Relaxed crystal structures

CsRb2Cl3 (I4/mmm), relaxed in r2SCAN+rVV10:
{"group": "I4/mmm", "cell": {"a": 4.736, "c": 20.02}, "sites": [["Cs", "2a", 0, 0, 0], ["Rb", "4e", 0, 0, 0.333], ["Cl", "4e", 0, 0, 0.1709], ["Cl", "2b", 0, 0, 0.5]]}

CsLi2Cl3 (Cmc21), relaxed in r2SCAN+rVV10:
{"group": "Cmc2_1", "cell": {"a": 12.28, "b": 7.299, "c": 6.748}, "sites": [["Cs", "4a", 0, 0.688, 0.25], ["Li", "8b", 0.1864, 0.1469, 0.2402], ["Cl", "8b", 0.2574, 0.0989, 0.5577], ["Cl", "4a", 0, 0.176, 0.256]]}

CsLi4Cl5 (I-4), relaxed in r2SCAN+rVV10:
{"group": "I-4", "cell": {"a": 8.636, "c": 6.347}, "sites": [["Cs", "2a", 0, 0, 0], ["Li", "8g", 0.4106, 0.8201, 0.9855], ["Cl", "8g", 0.1509, 0.2587, 0.3356], ["Cl", "2d", 0, 0.5, 0.75]]}

CsK4Cl5 (C2/m), relaxed in r2SCAN+rVV10:
{"group": "C2/m", "cell": {"a": 22.973, "b": 6.336, "c": 10.198, "beta": 107.93}, "sites": [["Cs", "4i", 0.1244, 0, 0.1482], ["K", "4i", 0.9478, 0, 0.2983], ["K", "4i", 0.0902, 0.5, 0.4413], ["K", "4i", 0.183, 0.5, 0.9055], ["K", "4i", 0.2742, 0.5, 0.3787], ["Cl", "4i", 0.1434, 0.5, 0.1868], ["Cl", "4i", 0.9503, 0.5, 0.2871], ["Cl", "4i", 0.0866, 0, 0.441], ["Cl", "4i", 0.1848, 0, 0.8866], ["Cl", "4i", 0.2741, 0, 0.3638]]}

CsRb4Cl5 (C2/m), relaxed in r2SCAN+rVV10:
{"group": "C2/m", "cell": {"a": 24.088, "b": 6.58, "c": 10.569, "beta": 106.88}, "sites": [["Cs", "4i", 0.1375, 0, 0.1708], ["Rb", "4i", 0.9487, 0, 0.2927], ["Rb", "4i", 0.0886, 0.5, 0.4359], ["Rb", "4i", 0.1815, 0.5, 0.906], ["Rb", "4i", 0.2755, 0.5, 0.3747], ["Cl", "4i", 0.1441, 0.5, 0.184], ["Cl", "4i", 0.9496, 0.5, 0.2899], ["Cl", "4i", 0.0871, 0, 0.4396], ["Cl", "4i", 0.1836, 0, 0.8955], ["Cl", "4i", 0.2767, 0, 0.3688]]}

CsK4Cl5 (I4/mmm), relaxed in r2SCAN+rVV10:
{"group": "I4/mmm", "cell": {"a": 4.553, "c": 31.898}, "sites": [["Cs", "2a", 0, 0, 0], ["Cl", "4e", 0, 0, 0.106], ["K", "4e", 0, 0, 0.2022], ["Cl", "4e", 0, 0, 0.2993], ["K", "4e", 0, 0, 0.3969], ["Cl", "2b", 0, 0, 0.5]]}

CsK4Cl5 (Pmmn), relaxed in r2SCAN+rVV10:
{"group": "Pmmn", "origin": 2, "cell": {"a": 4.456, "b": 6.417, "c": 22.705}, "sites": [["Cs", "2a", 0.25, 0.25, 0.0503], ["Cl", "2b", 0.25, 0.75, 0.0685], ["K", "2a", 0.25, 0.25, 0.8348], ["Cl", "2b", 0.25, 0.75, 0.8358], ["K", "2a", 0.25, 0.25, 0.2596], ["Cl", "2b", 0.25, 0.75, 0.2604], ["K", "2a", 0.25, 0.25, 0.6436], ["Cl", "2b", 0.25, 0.75, 0.6442], ["K", "2a", 0.25, 0.25, 0.4518], ["Cl", "2b", 0.25, 0.75, 0.4522]]}

CsNa4Cl5 (Pmmn), relaxed in r2SCAN+rVV10:
{"group": "Pmmn", "origin": 2, "cell": {"a": 4.002, "b": 5.965, "c": 20.996}, "sites": [["Cs", "2a", 0.25, 0.25, 0.0483], ["Cl", "2b", 0.25, 0.75, 0.0904], ["Na", "2a", 0.25, 0.25, 0.8177], ["Cl", "2b", 0.25, 0.75, 0.8226], ["Na", "2a", 0.25, 0.25, 0.2684], ["Cl", "2b", 0.25, 0.75, 0.2719], ["Na", "2a", 0.25, 0.25, 0.6365], ["Cl", "2b", 0.25, 0.75, 0.6386], ["Na", "2a", 0.25, 0.25, 0.4533], ["Cl", "2b", 0.25, 0.75, 0.4548]]}

CsLi4Cl5 (Cmc21), relaxed in r2SCAN+rVV10:
{"group": "Cmc2_1", "cell": {"a": 3.954, "b": 35.964, "c": 6.497}, "sites": [["Li", "4a", 0, 0.0174, -0.0104], ["Cl", "4a", 0, 0.0438, 0.335], ["Li", "4a", 0, 0.5688, 0.4904], ["Cl", "4a", 0, 0.541, 0.8333], ["Li", "4a", 0, 0.6015, -0.0196], ["Cl", "4a", 0, 0.6315, 0.3161], ["Li", "4a", 0, 0.152, 0.5], ["Cl", "4a", 0, 0.1229, 0.8162], ["Cl", "4a", 0, 0.2162, 0.5374], ["Cs", "4a", 0, 0.2074, 1.0384]]}

CsRb4Cl5 (Pmmn), relaxed in r2SCAN+rVV10:
{"group": "Pmmn", "origin": 2, "cell": {"a": 4.531, "b": 6.41, "c": 25.64}, "sites": [["Cs", "2a", 0.25, 0.25, 0.0686], ["Rb", "2a", 0.25, 0.25, 0.2686], ["Rb", "2a", 0.25, 0.25, 0.4533], ["Rb", "2a", 0.25, 0.25, 0.637], ["Rb", "2a", 0.25, 0.25, 0.819], ["Cl", "2a", 0.25, 0.25, 0.9393], ["Cl", "2b", 0.25, 0.75, 0.2711], ["Cl", "2b", 0.25, 0.75, 0.4547], ["Cl", "2b", 0.25, 0.75, 0.6388], ["Cl", "2b", 0.25, 0.75, 0.8231]]}

CsK4Cl5 (P4/nmm), relaxed in r2SCAN+rVV10:
{"group": "P4/nmm", "origin": 2, "cell": {"a": 4.541, "c": 31.817}, "sites": [["Cs", "2c", 0.25, 0.25, 0.0507], ["Cl", "2c", 0.25, 0.25, 0.1589], ["K", "2c", 0.25, 0.25, 0.2564], ["Cl", "2c", 0.25, 0.25, 0.3539], ["K", "2c", 0.25, 0.25, 0.4513], ["Cl", "2c", 0.25, 0.25, 0.5487], ["K", "2c", 0.25, 0.25, 0.6461], ["Cl", "2c", 0.25, 0.25, 0.7434], ["K", "2c", 0.25, 0.25, 0.8405], ["Cl", "2c", 0.25, 0.25, 0.9382]]}
